Relaxed crystal structures

CaNiFeO(PO4)2 (Pnma), relaxed in r2SCAN+U:
{"group": "Pnma", "cell": {"a": 13.875, "b": 6.52, "c": 7.273}, "sites": [["Ca", "4c", 0.2141, 0.25, 0.1205], ["Ni", "4a", 0, 0, 0], ["Fe", "4c", 0.1172, 0.25, 0.6572], ["P", "4c", 0.3055, 0.25, 0.6077], ["P", "4c", 0.4356, 0.25, 0.1438], ["O", "4c", 0.0026, 0.25, 0.5211], ["O", "4c", 0.0575, 0.25, 0.8687], ["O", "4c", 0.2221, 0.25, 0.4622], ["O", "4c", 0.2445, 0.25, 0.7878], ["O", "4c", 0.496, 0.25, 0.3218], ["O", "8d", 0.1343, 0.5563, 0.0953], ["O", "8d", 0.1331, 0.5643, 0.6409]]}

NiFe2(PO4)2 (P21/c), relaxed in r2SCAN+U:
{"group": "P2_1/c", "cell": {"a": 6.036, "b": 4.713, "c": 10.406, "beta": 89.19}, "sites": [["Ni", "2a", 0, 0, 0], ["Fe", "4e", 0.2637, 0.9759, 0.282], ["P", "4e", 0.2375, 0.4254, 0.0973], ["O", "4e", 0.2202, 0.7486, 0.101], ["O", "4e", 0.2442, 0.1949, 0.4598], ["O", "4e", 0.0271, 0.2736, 0.1588], ["O", "4e", 0.4288, 0.3171, 0.1796]]}

CaNi14FeO16 (Cmmm), relaxed in r2SCAN+U:
{"group": "Cmmm", "cell": {"a": 6.007, "b": 16.853, "c": 5.978}, "sites": [["Fe", "2a", 0, 0, 0], ["Ca", "2d", 0, 0, 0.5], ["Ni", "2b", 0.5, 0, 0], ["Ni", "2c", 0.5, 0, 0.5], ["Ni", "16r", 0.2531, 0.1263, 0.2489], ["Ni", "4i", 0, 0.2492, 0], ["Ni", "4j", 0, 0.2514, 0.5], ["O", "8o", 0.2675, 0, 0.2422], ["O", "4i", 0, 0.1244, 0], ["O", "4j", 0, 0.1328, 0.5], ["O", "4i", 0, 0.3719, 0], ["O", "4j", 0, 0.3743, 0.5], ["O", "8m", 0.25, 0.25, 0.2478]]}

Ca4Ni3FeO8 (R-3m), relaxed in r2SCAN+U:
{"group": "R-3m", "cell": {"a": 6.433, "c": 15.122}, "sites": [["Fe", "3a", 0, 0, 0], ["Ni", "9e", 0.5, 0, 0], ["Ca", "3b", 0, 0, 0.5], ["Ca", "9d", 0.5, 0, 0.5], ["O", "6c", 0, 0, 0.2586], ["O", "18h", 0.4979, 0.5021, 0.259]]}

Ca9Ni8FeO18 (C2/m), relaxed in r2SCAN+U:
{"group": "C2/m", "cell": {"a": 16.673, "b": 9.617, "c": 5.361, "beta": 110.24}, "sites": [["Fe", "2a", 0, 0, 0], ["Ni", "4g", 0, 0.3346, 0], ["Ni", "4i", 0.3335, 0, 0.0002], ["Ni", "8j", 0.1673, 0.1673, -0.0004], ["Ca", "2d", 0, 0.5, 0.5], ["Ca", "4h", 0, 0.1666, 0.5], ["Ca", "4i", 0.1672, 0, 0.5002], ["Ca", "8j", 0.3332, 0.1663, 0.4994], ["O", "4i", 0.9117, 0, 0.2245], ["O", "4i", 0.2471, 0, 0.2217], ["O", "4i", 0.5802, 0, 0.2221], ["O", "8j", 0.9137, 0.3334, 0.2231], ["O", "8j", 0.2467, 0.3333, 0.2222], ["O", "8j", 0.5812, 0.3309, 0.2232]]}

Ca4Ni11FeO16 (P-1), relaxed in r2SCAN+U:
{"group": "P-1", "cell": {"a": 6.171, "b": 6.851, "c": 8.061, "alpha": 89.37, "beta": 79.07, "gamma": 102.78}, "sites": [["Fe", "1a", 0, 0, 0], ["Ni", "1d", 0.5, 0, 0], ["Ni", "1g", 0, 0.5, 0.5], ["Ni", "1h", 0.5, 0.5, 0.5], ["Ca", "2i", 0.251, 0.2512, 0.2514], ["Ca", "2i", 0.7511, 0.2497, 0.25], ["Ni", "2i", 0.374, 0.8719, 0.3728], ["Ni", "2i", 0.8726, 0.8716, 0.3735], ["Ni", "2i", 0.3769, 0.3736, 0.8722], ["Ni", "2i", 0.8755, 0.374, 0.873], ["O", "2i", 0.0728, 0.3255, 0.0436], ["O", "2i", 0.5686, 0.3169, 0.043], ["O", "2i", 0.0683, 0.8189, 0.5424], ["O", "2i", 0.5679, 0.8172, 0.543], ["O", "2i", 0.6758, 0.922, 0.1844], ["O", "2i", 0.1834, 0.9254, 0.1785], ["O", "2i", 0.6879, 0.4251, 0.6793], ["O", "2i", 0.187, 0.4248, 0.6798]]}

Ca4Ni11FeO16 (P1), relaxed in r2SCAN+U:
{"group": "P1", "cell": {"a": 5.267, "b": 8.143, "c": 8.158, "alpha": 98.36, "beta": 70.86, "gamma": 96.75}, "sites": [["Fe", "1a", 0.4976, 0.1844, 0.0599], ["Ni", "1a", -0.0004, -0.0004, -0.0009], ["Ni", "1a", 0.0001, 0.2493, 0.7492], ["Ni", "1a", 0.0001, 0.5002, 0.5007], ["Ni", "1a", 0.0003, 0.7499, 0.2499], ["Ni", "1a", 0.4993, 0.4354, 0.8089], ["Ni", "1a", 0.5013, 0.6844, 0.5597], ["Ni", "1a", 0.5016, 0.9339, 0.3105], ["Ni", "1a", 0.4991, 0.5664, 0.1914], ["Ni", "1a", 0.4992, 0.3162, 0.4419], ["Ni", "1a", 0.4993, 0.0646, 0.6895], ["Ni", "1a", 0.5, 0.8143, 0.9395], ["Ca", "1a", -0.0013, 0.1251, 0.3771], ["Ca", "1a", 0.0013, 0.3753, 0.1261], ["Ca", "1a", -0.0002, 0.6254, 0.8753], ["Ca", "1a", 0.0024, 0.8736, 0.6234], ["O", "1a", 0.7276, 0.1453, 0.2172], ["O", "1a", 0.7227, 0.3976, 0.966], ["O", "1a", 0.7246, 0.6453, 0.7146], ["O", "1a", 0.725, 0.8948, 0.4645], ["O", "1a", 0.2759, 0.8543, 0.7856], ["O", "1a", 0.2754, 0.6043, 0.0356], ["O", "1a", 0.2707, 0.3583, 0.2917], ["O", "1a", 0.2773, 0.104, 0.5345], ["O", "1a", 0.2555, 0.4599, 0.6467], ["O", "1a", 0.2569, 0.71, 0.3948], ["O", "1a", 0.2545, 0.9582, 0.1463], ["O", "1a", 0.2504, 0.2102, 0.8916], ["O", "1a", 0.7447, 0.5408, 0.3547], ["O", "1a", 0.7441, 0.2905, 0.6058], ["O", "1a", 0.7488, 0.0363, 0.8496], ["O", "1a", 0.7452, 0.7911, 0.1043]]}
